Relaxed structures: Cmcm Nb2B3(010) on P42/mnm ZnF2(110)

2 cells of Nb2B3(010) on 1 of ZnF2(110), with [001] along [001]; the film is strained by +0.3% and +0.3% in the plane and +0.0% along its normal. The learned potential PET-MAD placed the film on the substrate, for up to three pairs of terminations. DFT then relaxed up to 6 Å on each side of the interface, with the rest of the substrate held and the rest of the film rigid, and the same atoms of each slab alone.

The interface (24 B, 24 F, 16 Nb and 12 Zn atoms), relaxed in r2SCAN+rVV10:
76
Lattice="3.132 0 0 0 6.6227 0 0 0 51.2" pbc="T T F"
F 0.002 6.622 6.585
Zn 1.568 0.003 7.722
F 1.57 2.089 7.741
F 1.568 4.542 7.753
Zn 0.004 3.315 7.956
F 3.132 0.009 9.156
F 0.001 3.308 9.92
Zn 0.001 -0.001 11.153
F 1.568 1.308 11.2
Zn 1.567 3.31 11.234
F 1.568 5.313 11.197
F 0 3.311 12.5
F 0 0 13.199
Zn 1.566 0 14.505
F 1.566 2.005 14.505
Zn 0 3.311 14.505
F 1.566 4.617 14.505
F 0 0 15.811
F 0 3.311 16.51
Zn 0 0 17.816
F 1.566 1.306 17.816
Zn 1.566 3.311 17.816
F 1.566 5.317 17.816
F 0 3.311 19.122
F 0 0 19.822
F 1.567 2.026 20.995
Zn 0.001 3.309 21.046
Zn 1.567 0.033 21.214
F 1.567 4.628 21.196
F 0.001 0.242 22.533
F 0.002 2.931 23.009
F 1.568 5.291 23.828
Zn 1.568 3.366 24.116
Zn 0.002 6.362 24.683
F 1.568 1.786 25.361
F 0.002 3.803 25.364
Nb 0.002 1.598 27.061
Nb 0.002 4.977 27.171
B 1.568 3.285 27.929
B 1.568 6.62 27.926
B 0.002 0.024 28.818
B 0.002 3.286 28.806
Nb 1.568 1.656 29.749
Nb 1.568 4.964 29.727
B 0.002 0.008 30.637
B 0.002 3.304 30.633
B 1.568 0 31.529
B 1.568 3.31 31.524
Nb 0.002 1.653 32.412
Nb 0.002 4.965 32.412
B 1.568 3.309 33.322
B 1.568 6.62 33.322
B 0.002 3.309 34.286
B 0.002 6.62 34.286
Nb 1.568 1.653 35.013
Nb 1.568 4.965 35.013
Nb 0.002 3.309 36.863
Nb 0.002 6.62 36.863
B 1.568 1.653 37.59
B 1.568 4.965 37.59
B 0.002 1.653 38.553
B 0.002 4.965 38.553
Nb 1.568 3.309 39.463
Nb 1.568 6.62 39.463
B 0.001 1.652 40.338
B 0.001 4.963 40.338
B 1.567 1.651 41.233
B 1.567 4.963 41.233
Nb 0.002 3.307 42.114
Nb 0.002 6.619 42.114
B 1.569 1.651 43.029
B 1.569 4.963 43.029
B 0.003 1.649 43.969
B 0.003 4.96 43.969
Nb 1.569 3.308 44.664
Nb 1.569 6.619 44.664

The strained slab of Cmcm Nb2B3(010) alone (24 B and 16 Nb atoms), relaxed in r2SCAN+rVV10:
40
Lattice="3.132 0 0 0 6.6227 0 0 0 30.72" pbc="T T F"
Nb 0.001 1.664 6.619
Nb 0.001 4.975 6.619
B 1.567 0.008 7.282
B 1.567 3.319 7.282
B 0.001 0.008 8.207
B 0.001 3.32 8.207
Nb 1.567 1.664 9.161
Nb 1.567 4.975 9.161
B 0 0.008 10.055
B 0 3.319 10.055
B 1.567 0.008 10.938
B 1.567 3.32 10.938
Nb 0.001 1.664 11.835
Nb 0.001 4.975 11.835
B 1.567 0.008 12.745
B 1.567 3.32 12.745
B 0.001 0.008 13.708
B 0.001 3.32 13.708
Nb 1.567 1.664 14.435
Nb 1.567 4.975 14.435
Nb 0.001 0.008 16.285
Nb 0.001 3.32 16.285
B 1.567 1.664 17.012
B 1.567 4.975 17.012
B 0.001 1.664 17.976
B 0.001 4.975 17.976
Nb 1.567 0.008 18.886
Nb 1.567 3.32 18.886
B 3.132 1.662 19.76
B 3.132 4.974 19.76
B 1.566 1.662 20.655
B 1.566 4.973 20.655
Nb 0 0.006 21.536
Nb 0 3.318 21.536
B 1.567 1.662 22.451
B 1.567 4.973 22.451
B 0.002 1.659 23.391
B 0.002 4.971 23.391
Nb 1.568 0.007 24.087
Nb 1.568 3.318 24.087
